Relaxed surfaces of Y3CuAg2In3 (P-62m)

Miller indices refer to the conventional cell with roughly a = 7.7 Å, c = 3.9 Å. A slab's termination, or an adsorbate's site, needn't be the most stable one. Unless it was free, the lattice is the bulk crystal's, which may come from another functional.

A (11-21) slab (6 Ag, 3 Cu, 9 In and 9 Y atoms), relaxed in RPBE with the first 14 atoms held:
27
Lattice="8.8124 0 0 -1.7661 8.6336 0 0 0 22.265" pbc="T T F"
In 1.86 2.279 6.515
Cu 3.567 4.37 6.509
In 6.26 4.948 6.958
In 3.593 7.125 6.958
Y 6.697 8.206 7.128
Y 4.991 1.784 7.489
Y 0.748 5.247 7.489
Ag 7.995 2.606 7.733
Ag 0.951 8.355 7.733
In 3.518 4.31 9.197
Cu 5.286 6.477 9.186
Y 1.409 1.726 9.746
In 7.044 0.554 9.877
In -0.869 7.012 9.877
Y 6.682 3.918 10.3
Y 2.5 7.331 10.3
Ag 4.416 1.8 10.549
Ag 0.878 4.687 10.549
Cu 0.049 0.06 12.014
In 5.368 6.577 12.167
Y 3.272 4.009 12.388
In 2.659 0.688 12.747
In 0.141 2.743 12.747
Y 6.074 0.913 12.913
Y -0.323 6.133 12.913
Ag 6.27 3.946 13.295
Ag 2.609 6.934 13.295

A (11-21) slab with N added as an adsorbate (6 Ag, 3 Cu, 9 In, 1 N and 9 Y atoms), relaxed in RPBE with the first 15 atoms held:
28
Lattice="8.8124 0 0 -1.7661 8.6336 0 0 0 22.265" pbc="T T F"
Ag 6.267 3.939 6.469
Ag 2.603 6.929 6.469
Y 6.072 0.906 6.842
Y -0.329 6.13 6.842
In 2.651 0.685 7.004
In 0.139 2.734 7.004
Y 3.271 4.008 7.365
In 5.365 6.574 7.599
Cu 0.045 0.055 7.747
Ag 4.406 1.8 9.186
Ag 0.88 4.677 9.186
Y 6.695 3.889 9.466
Y 2.469 7.339 9.466
In 7.044 0.554 9.888
In -0.869 7.012 9.888
Y 1.374 1.691 9.932
Cu 5.297 6.43 10.44
In 3.464 4.346 10.582
Ag 1.055 8.464 11.928
Ag 8.065 2.616 11.971
Y 5.056 1.828 12.258
Y 0.637 5.394 12.542
In 3.66 7.091 12.67
Y 6.846 8.001 12.781
In 6.226 4.738 13.02
In 1.903 2.333 13.163
Cu 3.598 4.386 13.306
N -1.065 6.244 13.481

A (11-21) slab with N added as an adsorbate (6 Ag, 3 Cu, 9 In, 1 N and 9 Y atoms), relaxed in RPBE with the first 14 atoms held:
28
Lattice="8.8124 0 0 -1.7661 8.6336 0 0 0 22.265" pbc="T T F"
In 1.86 2.279 6.515
Cu 3.567 4.37 6.509
In 6.26 4.948 6.958
In 3.593 7.125 6.958
Y 6.697 8.206 7.128
Y 4.991 1.784 7.489
Y 0.748 5.247 7.489
Ag 7.995 2.606 7.733
Ag 0.951 8.355 7.733
In 3.518 4.31 9.197
Cu 5.286 6.477 9.186
Y 1.409 1.726 9.746
In 7.044 0.554 9.877
In -0.869 7.012 9.877
Y 6.654 3.896 10.275
Y 2.508 7.263 10.298
Ag 4.357 1.693 10.418
Ag 0.87 4.633 10.509
Cu 7.001 8.621 12.012
In 5.326 6.472 12.144
In 2.57 0.459 12.561
In 0.036 2.672 12.645
Y 3.322 3.749 12.631
Y -0.35 6.047 12.883
Y 5.888 0.965 13.083
Ag 2.604 6.812 13.254
Ag 6.348 4.005 13.358
N 4.666 2.538 13.676

A (11-21) slab with N added as an adsorbate (6 Ag, 3 Cu, 9 In, 1 N and 9 Y atoms), relaxed in RPBE with the first 14 atoms held:
28
Lattice="8.8124 0 0 -1.7661 8.6336 0 0 0 22.265" pbc="T T F"
In 1.86 2.279 6.515
Cu 3.567 4.37 6.509
In 6.26 4.948 6.958
In 3.593 7.125 6.958
Y 6.697 8.206 7.128
Y 4.991 1.784 7.489
Y 0.748 5.247 7.489
Ag 7.995 2.606 7.733
Ag 0.951 8.355 7.733
In 3.518 4.31 9.197
Cu 5.286 6.477 9.186
Y 1.409 1.726 9.746
In 7.044 0.554 9.877
In -0.869 7.012 9.877
Y 6.641 3.914 10.325
Y 2.501 7.313 10.257
Ag 0.815 4.652 10.431
Ag 4.384 1.776 10.507
Cu 0.036 0.084 12.019
In 5.334 6.574 12.145
Y 3.144 4.009 12.518
In 2.671 0.62 12.676
In 0.065 2.786 12.712
Y 6.048 0.914 12.884
Y -0.257 6.099 13.064
Ag 6.212 3.964 13.283
Ag 2.671 6.989 13.342
N 1.369 4.787 13.389

A (11-21) slab (6 Ag, 3 Cu, 9 In and 9 Y atoms), relaxed in RPBE with the first 15 atoms held:
27
Lattice="8.8124 0 0 -1.7661 8.6336 0 0 0 22.265" pbc="T T F"
Ag 6.267 3.939 6.469
Ag 2.603 6.929 6.469
Y 6.072 0.906 6.842
Y -0.329 6.13 6.842
In 2.651 0.685 7.004
In 0.139 2.734 7.004
Y 3.271 4.008 7.365
In 5.365 6.574 7.599
Cu 0.045 0.055 7.747
Ag 4.406 1.8 9.186
Ag 0.88 4.677 9.186
Y 6.695 3.889 9.466
Y 2.469 7.339 9.466
In 7.044 0.554 9.888
In -0.869 7.012 9.888
Y 1.38 1.694 9.977
Cu 5.279 6.466 10.41
In 3.531 4.325 10.562
Ag 8.006 2.622 12.02
Ag 0.962 8.37 12.019
Y 5.001 1.799 12.275
Y 0.763 5.263 12.274
Y 6.707 8.221 12.61
In 6.27 4.988 12.744
In 3.628 7.137 12.738
In 1.867 2.291 13.227
Cu 3.587 4.383 13.237
